Relaxed structures from a DFT study of the etch step (*Ge)SiCl3 → *GeCl + SiCl2(g) (SiCl2 leaving; once the site has reacted with 2 Cl2; Ge in place of two of the site's Si neighbours) on Si(100)-(2×1), with one Cl on each dimer atom

They can include metastable forms and reference structures, such as a clean host or a free molecule. Learned potentials proposed many of the starting structures, and made any amorphous part.

A slab (Cl10Ge2H16Si53), relaxed in r2SCAN+rVV10 with the first 32 atoms held:
81
Lattice="10.8715 0 0 0 10.8715 0 0 0 27.5" pbc="T T F"
H 0.805 0.805 6.004
H 6.24 0.804 6
H 1.913 1.913 6.004
H 7.35 1.914 6
H 3.523 3.523 6.004
H 8.958 3.522 6
H 4.63 4.63 6.004
H 10.068 4.632 6
H 0.804 6.24 6
H 6.241 6.241 6.004
H 1.914 7.35 6
H 7.348 7.348 6.004
H 3.522 8.958 6
H 8.959 8.959 6.004
H 4.632 10.068 6
H 10.066 10.066 6.004
Si 0 0 6.927
Si 5.436 0 6.927
Si 2.718 2.718 6.927
Si 8.154 2.718 6.927
Si 0 5.436 6.927
Si 5.436 5.436 6.927
Si 2.718 8.154 6.927
Si 8.154 8.154 6.927
Si 4.077 1.359 8.286
Si 9.513 1.359 8.286
Si 1.359 4.077 8.286
Si 6.795 4.077 8.286
Si 4.077 6.795 8.286
Si 9.513 6.795 8.286
Si 1.359 9.513 8.286
Si 6.795 9.513 8.286
Si 2.703 5.444 9.637
Si 8.175 5.407 9.61
Si 0.019 8.127 9.636
Si 5.424 8.168 9.632
Si 2.722 0.025 9.668
Si 8.132 0.023 9.651
Si 5.451 2.693 9.654
Si 10.862 2.727 9.654
Si 4.076 4.082 10.945
Si 6.845 6.805 10.895
Si 9.529 9.517 10.922
Si 1.391 1.442 11.03
Si 9.442 4.019 11.032
Si 1.333 6.748 11.05
Si 4.086 9.524 11.035
Si 6.788 1.358 11.094
Si 5.516 5.409 12.181
Si 0.005 0.009 12.253
Si 8.176 8.156 12.257
Si 2.76 2.843 12.426
Si 10.754 5.399 12.374
Si 2.684 8.173 12.368
Si 8.126 2.699 12.538
Si 5.434 10.857 12.473
Ge 4.339 6.936 13.535
Si 9.448 6.81 13.712
Si 1.318 9.545 13.667
Si 6.924 9.49 13.732
Si 9.519 1.181 13.772
Si 4.024 1.389 13.764
Si 6.688 4.165 13.784
Ge 1.045 3.927 13.859
Si 6.052 7.739 14.947
Si 10.475 8.549 14.889
Si 2.247 0.394 14.953
Si 0.42 1.948 15.042
Cl 3.606 5.495 14.993
Si 7.659 5.952 14.974
Si 8.757 10.199 14.982
Si 5.348 2.748 15.148
Cl 0.702 5.238 15.644
Cl 6.869 1.66 16.008
Cl 4.261 3.219 16.833
Cl 5.353 8.143 16.829
Cl 0.214 8.168 16.814
Cl 8.101 5.445 16.915
Cl 2.803 10.719 16.852
Cl 10.805 2.269 17.005
Cl 8.471 10.224 17.031

A slab (Cl10Ge2H16Si53), relaxed in r2SCAN+rVV10 with the first 32 atoms held:
81
Lattice="10.8715 0 0 0 10.8715 0 0 0 27.5" pbc="T T F"
H 0.805 0.805 6.004
H 6.24 0.804 6
H 1.913 1.913 6.004
H 7.35 1.914 6
H 3.523 3.523 6.004
H 8.958 3.522 6
H 4.63 4.63 6.004
H 10.068 4.632 6
H 0.804 6.24 6
H 6.241 6.241 6.004
H 7.348 7.348 6.004
H 1.914 7.35 6
H 3.522 8.958 6
H 8.959 8.959 6.004
H 4.632 10.068 6
H 10.066 10.066 6.004
Si 0 0 6.927
Si 5.436 0 6.927
Si 2.718 2.718 6.927
Si 8.154 2.718 6.927
Si 0 5.436 6.927
Si 5.436 5.436 6.927
Si 2.718 8.154 6.927
Si 8.154 8.154 6.927
Si 4.077 1.359 8.286
Si 9.513 1.359 8.286
Si 1.359 4.077 8.286
Si 6.795 4.077 8.286
Si 4.077 6.795 8.286
Si 9.513 6.795 8.286
Si 1.359 9.513 8.286
Si 6.795 9.513 8.286
Si 2.702 5.444 9.637
Si 8.177 5.406 9.611
Si 0.019 8.127 9.637
Si 5.425 8.168 9.632
Si 2.722 0.027 9.666
Si 8.133 0.023 9.651
Si 5.451 2.693 9.654
Si 10.862 2.728 9.654
Si 4.074 4.081 10.946
Si 6.846 6.806 10.895
Si 9.528 9.516 10.922
Si 1.39 1.441 11.03
Si 9.445 4.02 11.035
Si 1.334 6.748 11.05
Si 4.088 9.528 11.03
Si 6.789 1.358 11.093
Si 5.516 5.409 12.179
Si 0.004 0.007 12.253
Si 8.176 8.155 12.259
Si 2.759 2.841 12.427
Si 10.758 5.4 12.381
Si 2.686 8.177 12.36
Si 8.125 2.699 12.539
Si 5.435 10.857 12.471
Ge 4.34 6.942 13.526
Si 9.448 6.81 13.717
Si 1.319 9.543 13.665
Si 6.922 9.489 13.733
Si 9.519 1.18 13.772
Si 4.025 1.387 13.762
Si 6.686 4.166 13.783
Ge 1.047 3.929 13.872
Si 2.251 0.391 14.949
Si 10.476 8.55 14.891
Si 0.421 1.941 15.043
Cl 3.556 5.512 14.963
Si 7.657 5.95 14.976
Si 6.049 7.736 14.95
Si 8.755 10.198 14.983
Si 5.346 2.749 15.145
Cl 0.67 5.219 15.672
Cl 6.864 1.67 16.02
Cl 4.248 3.241 16.816
Cl 5.348 8.13 16.833
Cl 0.217 8.174 16.816
Cl 2.812 10.718 16.847
Cl 8.092 5.447 16.919
Cl 10.805 2.245 17.008
Cl 8.462 10.22 17.03

A slab (Cl10Ge2H16Si53), relaxed in r2SCAN+rVV10 with the first 32 atoms held:
81
Lattice="10.8715 0 0 0 10.8715 0 0 0 27.5" pbc="T T F"
H 0.805 0.805 6.004
H 6.24 0.804 6
H 1.913 1.913 6.004
H 7.35 1.914 6
H 3.523 3.523 6.004
H 8.958 3.522 6
H 4.63 4.63 6.004
H 10.068 4.632 6
H 0.804 6.24 6
H 6.241 6.241 6.004
H 7.348 7.348 6.004
H 1.914 7.35 6
H 3.522 8.958 6
H 8.959 8.959 6.004
H 4.632 10.068 6
H 10.066 10.066 6.004
Si 0 0 6.927
Si 5.436 0 6.927
Si 2.718 2.718 6.927
Si 8.154 2.718 6.927
Si 0 5.436 6.927
Si 5.436 5.436 6.927
Si 2.718 8.154 6.927
Si 8.154 8.154 6.927
Si 4.077 1.359 8.286
Si 9.513 1.359 8.286
Si 1.359 4.077 8.286
Si 6.795 4.077 8.286
Si 4.077 6.795 8.286
Si 9.513 6.795 8.286
Si 1.359 9.513 8.286
Si 6.795 9.513 8.286
Si 2.718 0.034 9.649
Si 8.144 0.01 9.643
Si 10.861 2.732 9.639
Si 2.716 5.439 9.633
Si 8.117 5.437 9.649
Si 0.038 8.117 9.636
Si 5.422 8.165 9.641
Si 5.464 2.69 9.654
Si 4.083 4.073 10.945
Si 9.533 9.494 10.912
Si 1.371 1.42 11.008
Si 9.465 4.054 10.994
Si 6.73 6.783 11.012
Si 4.1 9.56 10.999
Si 6.808 1.345 11.08
Si 1.39 6.767 11.05
Si 10.807 5.405 12.34
Si 8.18 8.138 12.251
Si 0.018 10.845 12.252
Si 2.779 2.788 12.368
Si 5.361 5.376 12.378
Si 2.75 8.219 12.351
Si 8.188 2.691 12.46
Si 5.462 10.84 12.466
Si 9.547 1.197 13.731
Si 4.045 1.372 13.733
Si 6.787 4.105 13.729
Si 9.499 6.808 13.676
Si 1.346 9.53 13.685
Si 6.959 9.479 13.733
Ge 1.095 3.884 13.769
Ge 4.269 7.068 13.793
Si 2.271 0.399 14.944
Si 7.766 5.876 14.938
Si 10.46 8.563 14.893
Si 0.447 1.948 14.997
Si 5.332 2.826 15.04
Si 6.221 7.704 15.005
Si 8.766 10.263 14.963
Cl 0.955 5.157 15.555
Cl 3.021 7.277 15.597
Cl 4.08 4.106 16.043
Cl 6.374 1.765 16.436
Cl 8.256 5.298 16.846
Cl 0.028 8.108 16.847
Cl 2.839 10.793 16.858
Cl 10.858 2.337 16.953
Cl 5.871 8.171 16.966
Cl 8.543 10.51 16.993

A slab (Cl10Ge2H16Si53), relaxed in r2SCAN+rVV10 with the first 32 atoms held:
81
Lattice="10.8715 0 0 0 10.8715 0 0 0 27.5" pbc="T T F"
H 0.805 0.805 6.004
H 6.24 0.804 6
H 1.913 1.913 6.004
H 7.35 1.914 6
H 3.523 3.523 6.004
H 8.958 3.522 6
H 4.63 4.63 6.004
H 10.068 4.632 6
H 0.804 6.24 6
H 6.241 6.241 6.004
H 1.914 7.35 6
H 7.348 7.348 6.004
H 3.522 8.958 6
H 8.959 8.959 6.004
H 4.632 10.068 6
H 10.066 10.066 6.004
Si 0 0 6.927
Si 5.436 0 6.927
Si 2.718 2.718 6.927
Si 8.154 2.718 6.927
Si 0 5.436 6.927
Si 5.436 5.436 6.927
Si 2.718 8.154 6.927
Si 8.154 8.154 6.927
Si 4.077 1.359 8.286
Si 9.513 1.359 8.286
Si 1.359 4.077 8.286
Si 6.795 4.077 8.286
Si 4.077 6.795 8.286
Si 9.513 6.795 8.286
Si 1.359 9.513 8.286
Si 6.795 9.513 8.286
Si 8.14 0.012 9.65
Si 10.86 2.726 9.628
Si 2.712 5.45 9.635
Si 0.033 8.133 9.641
Si 2.741 10.861 9.632
Si 5.469 2.694 9.652
Si 8.106 5.444 9.65
Si 5.42 8.166 9.654
Si 1.363 1.348 10.935
Si 4.099 4.093 10.933
Si 9.527 9.506 10.934
Si 9.457 4.054 10.977
Si 6.713 6.781 11.032
Si 4.115 9.556 11.05
Si 6.799 1.344 11.09
Si 1.404 6.806 11.055
Si 2.784 2.695 12.221
Si 10.797 5.434 12.287
Si 8.158 8.154 12.259
Si 0.025 10.855 12.277
Si 5.314 5.414 12.425
Si 2.745 8.241 12.423
Si 8.181 2.7 12.451
Si 5.462 10.866 12.527
Ge 1.209 3.887 13.524
Si 9.499 6.816 13.646
Si 9.577 1.26 13.742
Si 6.78 4.118 13.709
Si 4.011 1.435 13.762
Si 6.979 9.495 13.79
Si 1.356 9.579 13.758
Ge 4.232 7.122 13.953
Cl 2.145 5.358 14.841
Si 7.793 5.856 14.922
Si 10.468 8.537 14.892
Si 2.22 0.52 14.995
Si 0.467 2.157 14.964
Si 8.839 10.292 14.985
Si 5.394 2.823 15.076
Si 6.276 7.691 15.079
Cl 3.139 7.912 15.837
Cl 6.477 1.468 16.17
Cl 4.546 4.041 16.49
Cl 8.305 5.218 16.806
Cl 10.831 7.901 16.809
Cl 0.088 2.848 16.852
Cl 2.71 0.209 16.965
Cl 8.823 10.618 17.025
Cl 6.16 8.154 17.071
